Relaxed structures: Im-3m Li(110) on Pmmn Cu3Al(100)

8 cells of Li(110) on 3 of Cu3Al(100), with [1-10] along [010]; the film is strained by +3.7% and −2.9% in the plane and +0.7% along its normal. The learned potential PET-MAD placed the film on the substrate, for up to three pairs of terminations. DFT then relaxed up to 6 Å on each side of the interface, with the rest of the substrate held and the rest of the film rigid, and the same atoms of each slab alone.

The interface (Al18Cu54Li40), relaxed in r2SCAN+rVV10:
112
Lattice="0 5.0961 0 -13.4946 0 0 0 0 35.84" pbc="T T F"
Al -9.737 2.546 6.648
Al -5.239 2.546 6.648
Al -0.74 2.546 6.648
Cu -11.986 1.272 6.74
Cu -7.488 1.272 6.74
Cu -2.99 1.272 6.74
Cu -11.99 3.82 6.74
Cu -7.492 3.82 6.74
Cu -2.993 3.82 6.74
Cu -9.742 5.094 6.74
Cu -5.243 5.094 6.74
Cu -0.745 5.094 6.74
Al -12.76 0 8.804
Al -8.262 0 8.804
Al -3.764 0 8.804
Cu -10.516 1.283 8.814
Cu -6.018 1.283 8.814
Cu -1.52 1.283 8.814
Cu -12.774 2.546 8.817
Cu -8.276 2.546 8.817
Cu -3.778 2.546 8.817
Cu -10.518 3.812 8.812
Cu -6.02 3.812 8.812
Cu -1.522 3.812 8.812
Cu -11.991 1.27 10.884
Cu -7.493 1.27 10.884
Cu -2.995 1.27 10.884
Al -9.751 2.549 10.886
Al -5.253 2.549 10.886
Al -0.755 2.549 10.886
Cu -11.991 3.824 10.883
Cu -7.492 3.824 10.883
Cu -2.994 3.824 10.883
Cu -9.747 5.095 10.881
Cu -5.249 5.095 10.881
Cu -0.75 5.095 10.881
Al -8.281 0 12.961
Al -3.781 0.006 12.962
Cu -10.538 1.273 12.974
Cu -6.035 1.286 12.96
Cu -1.534 1.275 12.967
Cu -12.771 2.544 12.954
Cu -3.774 2.548 12.957
Cu -8.271 2.554 12.955
Cu -10.531 3.809 12.959
Cu -6.035 3.823 12.976
Cu -1.542 3.813 12.967
Al -12.778 5.092 12.963
Cu -5.237 0.013 15.038
Cu -7.488 1.269 15.016
Al -0.73 2.553 15.05
Cu -11.971 3.819 15.026
Cu -2.995 3.837 15.037
Cu -9.739 5.084 15.037
Cu -0.738 5.085 15.04
Cu -11.981 1.265 15.056
Cu -2.967 1.285 15.05
Al -9.721 2.519 15.055
Al -5.225 2.564 15.06
Cu -7.467 3.828 15.064
Al -8.3 0.019 17.134
Al -3.786 0.042 17.131
Cu -6.078 1.303 17.072
Cu -1.477 1.26 17.125
Cu -12.785 2.569 17.145
Cu -10.51 3.778 17.074
Cu -1.598 3.797 17.135
Al -12.772 5.064 17.139
Cu -10.566 1.256 17.205
Cu -3.786 2.541 17.176
Cu -8.266 2.568 17.157
Cu -6 3.845 17.204
Li -5.639 1.283 19.422
Li -2.397 1.392 19.399
Li -12.428 1.533 19.428
Li -9.154 1.524 19.399
Li -7.344 3.84 19.425
Li -0.646 3.95 19.41
Li -10.823 4.11 19.428
Li -4.105 3.778 19.456
Li -10.785 1.907 21.99
Li -7.389 1.874 21.976
Li -4.041 1.864 22.013
Li -0.675 1.894 21.985
Li -9.083 4.446 21.965
Li -5.714 4.415 22.009
Li -2.372 4.429 21.961
Li -12.479 4.456 21.985
Li -12.473 2.168 24.506
Li -9.1 2.168 24.506
Li -5.726 2.168 24.506
Li -2.352 2.168 24.506
Li -10.787 4.716 24.506
Li -7.413 4.716 24.506
Li -4.039 4.716 24.506
Li -0.666 4.716 24.506
Li -10.787 2.15 26.946
Li -7.413 2.15 26.946
Li -4.039 2.15 26.946
Li -0.666 2.15 26.946
Li -12.473 4.698 26.946
Li -9.1 4.698 26.946
Li -5.726 4.698 26.946
Li -2.353 4.698 26.946
Li -12.476 2.163 29.333
Li -9.102 2.163 29.333
Li -5.728 2.163 29.333
Li -2.355 2.163 29.333
Li -10.789 4.71 29.333
Li -7.415 4.71 29.333
Li -4.042 4.71 29.333
Li -0.668 4.71 29.333

The strained slab of Im-3m Li(110) alone (Li40), relaxed in r2SCAN+rVV10:
40
Lattice="0 5.0961 0 -13.4946 0 0 0 0 23.04" pbc="T T F"
Li -12.471 1.434 6.709
Li -9.085 1.442 6.702
Li -5.716 1.436 6.692
Li -2.342 1.427 6.716
Li -10.78 3.983 6.693
Li -7.401 3.987 6.705
Li -4.031 3.987 6.715
Li -0.656 3.981 6.707
Li -10.781 1.857 9.088
Li -7.404 1.861 9.086
Li -4.045 1.863 9.089
Li -0.666 1.853 9.102
Li -12.469 4.404 9.091
Li -9.1 4.403 9.083
Li -5.723 4.414 9.093
Li -2.348 4.403 9.096
Li -12.466 2.424 11.521
Li -9.092 2.424 11.521
Li -5.719 2.424 11.521
Li -2.345 2.424 11.521
Li -10.779 4.972 11.521
Li -7.405 4.972 11.521
Li -4.032 4.972 11.521
Li -0.658 4.972 11.521
Li -10.779 2.406 13.961
Li -7.406 2.406 13.961
Li -4.032 2.406 13.961
Li -0.658 2.406 13.961
Li -12.466 4.954 13.961
Li -9.092 4.954 13.961
Li -5.719 4.954 13.961
Li -2.345 4.954 13.961
Li -12.468 2.418 16.348
Li -9.095 2.418 16.348
Li -5.721 2.418 16.348
Li -2.347 2.418 16.348
Li -10.781 4.966 16.348
Li -7.408 4.966 16.348
Li -4.034 4.966 16.348
Li -0.66 4.966 16.348
